Relaxed crystal structures

LiBeF3 (R-3c), relaxed in r2SCAN:
{"group": "R-3c", "cell": {"a": 4.771, "c": 14.143}, "sites": [["Li", "6b", 0, 0, 0], ["Be", "6a", 0, 0, 0.25], ["F", "18e", 0.3103, 0, 0.25]]}

LiAlF4 (Pnc2), relaxed in r2SCAN:
{"group": "Pnc2", "cell": {"a": 4.934, "b": 4.398, "c": 5.279}, "sites": [["Al", "2a", 0, 0, 0.17], ["Li", "2b", 0.5, 0, 0.8623], ["F", "4c", 0.1413, 0.2546, 0.4117], ["F", "4c", 0.6969, 0.2057, 0.1539]]}
